Relaxed point defects in CsDySSe (P63mc)

Each is one defect in a periodic cell, named by the atoms that it adds and removes. Nearby atoms may have rearranged, and its site needn't be the most stable one. Unless it was free, the lattice is the bulk crystal's, which may come from another functional.

Dy in place of one Se atom (Cs14Dy15S14Se13, charge -1, atomic moments summing to 1.4 μB), relaxed in r2SCAN+rVV10:
56
Lattice="8.2447 7.1401 0 -2.0612 10.7102 0 0 0 16.3072" pbc="T T T"
S 2.116 5.967 1.309
S 6.13 13.111 1.312
S 0.003 2.402 1.366
S 6.189 5.938 1.373
S 0.003 9.498 1.389
S 4.129 9.515 1.372
S 2.063 13.09 1.371
Cs 0.005 5.082 3.528
Cs 4.112 4.711 3.94
Cs 2.091 8.303 3.944
Cs 6.185 8.307 3.942
Cs 4.134 11.843 3.939
Cs 0.013 11.88 3.938
Cs 6.135 15.453 3.942
Dy 0.007 3.765 6.362
Se 2.048 5.792 6.539
Se 6.184 5.92 6.519
Se 4.109 9.432 6.546
Se -0.03 9.484 6.496
Se 6.183 12.938 6.547
Se 2.082 13.034 6.55
Dy 4.091 7.031 8.145
Dy -0.008 7.129 8.107
Dy 8.22 7.17 8.146
Dy 2.019 10.629 8.128
Dy 4.192 14.245 8.14
Dy 2.364 3.441 8.417
Dy 5.875 10.585 8.401
S -0.003 4.599 9.327
S 6.221 15.471 9.542
S 6.116 8.218 9.617
S 2.043 8.266 9.57
S 0.038 11.775 9.636
S 4.266 4.782 9.693
S 3.99 11.941 9.693
Cs -0.009 2.37 12.037
Cs 2.028 5.919 12.026
Cs 6.216 13.065 12.027
Cs 6.264 5.927 12.097
Cs 0.015 9.46 12.067
Cs 4.071 9.469 12.086
Cs 2.044 13.078 12.142
Se 4.121 4.774 14.637
Se 4.128 11.89 14.647
Se 0.008 4.758 14.653
Se 2.073 8.328 14.671
Se 6.209 8.333 14.659
Se 0.001 11.875 14.673
Se 6.196 15.469 14.665
Dy 2.07 3.558 16.239
Dy 4.155 7.144 16.246
Dy 0.003 7.155 16.227
Dy 6.183 10.707 16.243
Dy 4.102 14.285 16.234
Dy -2.054 10.713 16.281
Dy 2.071 10.709 16.275

Dy in place of one Se atom (Cs14Dy15S14Se13, charge -3), loosely relaxed in r2SCAN+rVV10:
56
Lattice="8.2447 7.1401 0 -2.0612 10.7102 0 0 0 16.3072" pbc="T T T"
S 2.159 6 1.276
S 6.127 13.108 1.328
S 0.025 2.4 1.393
S 6.193 5.945 1.386
S 0.007 9.494 1.407
S 4.142 9.516 1.391
S 2.059 13.091 1.396
Cs 0.148 5.197 3.473
Cs 4.075 4.715 3.94
Cs 2.117 8.339 3.945
Cs 6.203 8.271 3.894
Cs 4.14 11.845 3.945
Cs -0.002 11.858 3.939
Cs 6.144 15.404 3.944
Dy -0.185 3.563 6.012
Se 1.908 5.703 6.531
Se 6.168 5.89 6.512
Se -0.032 9.444 6.516
Se 4.177 9.461 6.558
Se 6.211 12.916 6.573
Se 2.032 13.03 6.553
Dy 4.093 7.038 8.129
Dy 8.218 7.137 8.135
Dy 2.065 10.633 8.13
Dy 4.148 14.188 8.137
Dy -0.024 7.062 8.172
Dy 2.12 3.453 8.352
Dy 6.135 10.638 8.401
S 6.179 15.49 9.547
S 4.162 4.735 9.623
S 6.134 8.203 9.62
S 2.067 8.277 9.572
S 0.012 11.771 9.625
S 0.009 4.775 9.734
S 4.045 11.893 9.66
Cs 0.01 2.332 12.074
Cs 6.218 5.924 12.068
Cs 2.107 5.977 12.072
Cs 0.007 9.446 12.051
Cs 4.119 9.493 12.058
Cs 2.032 13.069 12.092
Cs 6.145 13.094 12.075
Se 4.142 4.774 14.64
Se 0.015 4.777 14.652
Se 2.08 8.373 14.656
Se 6.226 8.35 14.654
Se 0.012 11.89 14.67
Se 4.125 11.892 14.665
Se 6.19 15.493 14.66
Dy 2.077 3.568 16.235
Dy 0.011 7.171 16.225
Dy 4.168 7.166 16.223
Dy 4.115 14.29 16.246
Dy 0.019 0.018 16.29
Dy 2.074 10.72 16.293
Dy 6.199 10.724 16.269

Dy in place of one Se atom (Cs14Dy15S14Se13, charge +2, atomic moments summing to 1 μB), relaxed in r2SCAN+rVV10:
56
Lattice="8.2447 7.1401 0 -2.0612 10.7102 0 0 0 16.3072" pbc="T T T"
S 2.099 5.965 1.319
S 6.142 13.105 1.315
S 0.002 2.386 1.376
S 6.181 5.94 1.375
S 0.002 9.492 1.392
S 4.124 9.517 1.377
S 2.055 13.085 1.364
Cs -0.002 4.946 3.423
Cs 4.137 4.719 3.848
Cs 2.094 8.299 3.879
Cs 6.172 8.298 3.858
Cs 0.017 11.857 3.852
Cs 4.098 11.865 3.857
Cs 6.151 15.433 3.864
Dy 0.017 3.901 6.458
Se 2.057 5.771 6.536
Se 6.194 5.927 6.516
Se -0.034 9.471 6.493
Se 6.203 12.908 6.547
Se 4.118 9.476 6.562
Se 2.059 13.067 6.565
Dy 4.144 7.09 8.131
Dy 1.997 10.638 8.108
Dy 4.16 14.265 8.13
Dy 6.178 17.78 8.129
Dy 0.023 7.182 8.166
Dy 2.425 3.444 8.5
Dy 5.817 10.594 8.475
S 0 4.568 9.266
S 2.069 8.257 9.53
S 6.215 15.441 9.516
S 6.186 8.215 9.573
S -0.025 11.774 9.59
S 4.313 4.822 9.661
S 3.93 11.962 9.652
Cs -0.003 2.359 12.131
Cs 2.034 5.929 12.116
Cs 0.016 9.486 12.138
Cs 6.2 13.073 12.118
Cs 6.263 5.946 12.171
Cs 4.09 9.466 12.165
Cs 2.029 13.08 12.216
Se 4.12 4.777 14.648
Se 0.002 4.751 14.658
Se 2.071 8.324 14.664
Se 6.208 8.328 14.671
Se -0.01 11.874 14.685
Se 4.119 11.889 14.657
Se 6.192 15.465 14.668
Dy 2.071 3.556 16.23
Dy 4.148 7.149 16.247
Dy 0.004 7.155 16.215
Dy 6.172 10.699 16.235
Dy 4.098 14.286 16.235
Dy -2.057 10.695 16.28
Dy 2.063 10.698 16.27

Dy in place of one Se atom (Cs14Dy15S14Se13, charge +4, atomic moments summing to 0.7 μB), relaxed in r2SCAN+rVV10:
56
Lattice="8.2447 7.1401 0 -2.0612 10.7102 0 0 0 16.3072" pbc="T T T"
S 6.191 13.08 1.335
S 0.002 2.39 1.368
S 6.192 5.946 1.361
S 2.074 5.967 1.365
S 0.004 9.498 1.396
S 4.135 9.531 1.355
S 2.061 13.086 1.368
Cs 0.054 4.797 3.671
Cs 6.192 8.302 3.652
Cs 4.172 4.751 3.767
Cs 2.158 8.34 3.81
Cs -0.018 11.877 3.796
Cs 4.143 11.905 3.758
Cs 6.196 15.361 3.79
Se 2.119 13.097 6.439
Se 2.157 5.822 6.489
Se 6.326 6.026 6.463
Se 0.012 9.347 6.468
Se 4.441 9.699 6.66
Se 6.257 12.691 6.692
Dy 7.337 9.984 7.061
Dy 4.212 7.203 8.033
Dy 1.934 10.713 8.018
Dy 4.137 14.301 8.012
Dy 0.163 6.993 8.081
Dy 2.496 3.67 8.243
Dy -1.94 10.231 8.237
Dy 5.583 11.05 8.986
S 6.455 8.465 9.24
S -0.165 11.938 9.238
S 0.037 4.412 9.25
S 2.156 8.337 9.42
S 4.346 4.915 9.533
S 6.279 15.156 9.549
S 3.532 12.212 9.746
Cs 2.036 5.969 12.148
Cs 0.051 9.561 12.146
Cs 0.037 2.332 12.193
Cs 6.25 5.979 12.187
Cs 4.09 9.484 12.25
Cs 6.171 13.08 12.294
Cs 1.86 13.211 12.31
Se 0.029 4.747 14.654
Se 4.132 4.804 14.68
Se 2.062 8.332 14.656
Se 6.202 8.332 14.664
Se -0.017 11.881 14.709
Se 4.089 11.902 14.657
Se 6.204 15.472 14.66
Dy 0.013 7.14 16.245
Dy 4.13 7.157 16.247
Dy 6.188 10.713 16.227
Dy 4.121 14.28 16.246
Dy 2.073 3.576 16.263
Dy -2.052 10.698 16.268
Dy 2.05 10.703 16.271

Dy in place of one Cs atom (Cs13Dy15S14Se14, charge +2), relaxed in r2SCAN+rVV10:
56
Lattice="8.2447 7.1401 0 -2.0612 10.7102 0 0 0 16.3072" pbc="T T T"
S -0.001 2.387 1.31
S 2.026 5.948 1.3
S 6.167 5.999 1.311
S 4.147 9.503 1.301
S 0.006 9.562 1.295
S 2.031 13.062 1.311
S 6.227 13.088 1.316
Cs 0.015 4.747 3.975
Cs 4.123 4.765 3.971
Cs 2.061 8.332 3.992
Cs 6.19 8.352 3.974
Cs -0.021 11.895 3.974
Cs 4.119 11.901 3.971
Cs 6.187 15.469 3.97
Se 6.192 5.982 6.524
Se 2.023 13.083 6.527
Se 6.206 13.063 6.527
Se -0.002 2.381 6.567
Se 2.059 5.938 6.552
Se -0.014 9.523 6.553
Se 4.13 9.528 6.551
Dy 0.002 7.119 8.128
Dy 4.14 7.151 8.125
Dy 2.044 10.719 8.125
Dy 4.124 14.279 8.069
Dy 0.001 0.013 8.174
Dy 2.049 3.564 8.176
Dy 6.194 10.7 8.176
S 4.15 4.762 9.51
S 2.065 8.329 9.512
S 4.111 11.917 9.511
S 6.178 15.447 9.511
S 0.003 4.686 9.69
S 6.243 8.36 9.677
S -0.053 11.931 9.678
Cs 6.178 5.873 11.973
Cs 2.151 6.004 11.965
Cs 0.002 9.426 11.965
Cs 4.037 9.569 11.962
Cs 2.14 13.128 11.971
Cs 6.113 13.145 11.974
Dy 0.004 2.395 12.953
Se 0.008 4.643 14.446
Se 6.298 8.408 14.44
Se -0.108 11.971 14.442
Se 2.065 8.334 14.637
Se 4.136 11.896 14.649
Se 4.119 4.761 14.652
Se 6.189 15.487 14.651
Dy 4.057 7.091 16.236
Dy -0.014 7.228 16.234
Dy 2.142 10.686 16.233
Dy 4.123 14.284 16.227
Dy 2.1 3.578 16.287
Dy 6.164 10.749 16.288
Dy 6.164 17.823 16.283

Dy in place of one Cs atom (Cs13Dy15S14Se14, charge +1, atomic moments summing to 0.6 μB), loosely relaxed in r2SCAN+rVV10:
56
Lattice="8.2447 7.1401 0 -2.0612 10.7102 0 0 0 16.3072" pbc="T T T"
Dy 2.114 3.587 0.001
Dy 6.134 10.747 0.002
S 0 2.391 1.329
S 2.045 5.954 1.316
S 4.119 9.503 1.328
S 2.05 13.062 1.329
S 6.221 13.089 1.331
S 6.171 5.955 1.358
S 0.003 9.525 1.357
Cs 0.012 4.749 3.937
Cs 4.118 4.764 3.928
Cs 2.068 8.328 3.943
Cs 6.196 8.342 3.927
Cs -0.022 11.899 3.931
Cs 4.12 11.903 3.933
Cs 6.183 15.47 3.923
Se -0.003 2.382 6.539
Se 2.067 5.941 6.537
Se 6.191 5.973 6.511
Se -0.012 9.516 6.532
Se 4.127 9.533 6.535
Se 2.032 13.086 6.512
Se 6.197 13.069 6.515
Dy 0.003 7.12 8.118
Dy 4.145 7.153 8.119
Dy 2.04 10.721 8.119
Dy 4.122 14.28 8.073
Dy 0.001 0.017 8.151
Dy 2.045 3.56 8.157
Dy 6.199 10.701 8.159
S 4.141 4.76 9.509
S 2.067 8.33 9.512
S 4.113 11.912 9.509
S 6.181 15.454 9.507
S 0.004 4.711 9.637
S 6.23 8.351 9.633
S -0.042 11.92 9.633
Cs 6.181 5.893 11.989
Cs 2.125 5.986 11.985
Cs 0.007 9.454 11.984
Cs 4.074 9.554 12
Cs 2.102 13.112 12.006
Cs 6.131 13.127 11.992
Dy -0.001 2.384 13.049
Se 0.008 4.65 14.493
Se 6.249 8.386 14.52
Se -0.066 11.951 14.522
Se 4.125 4.768 14.645
Se 2.052 8.33 14.631
Se 4.137 11.901 14.649
Se 6.196 15.488 14.638
Dy 4.107 7.117 16.229
Dy 2.092 10.699 16.221
Dy 4.131 14.302 16.23
Dy 8.228 7.143 16.261
Dy -0.006 7.246 16.259
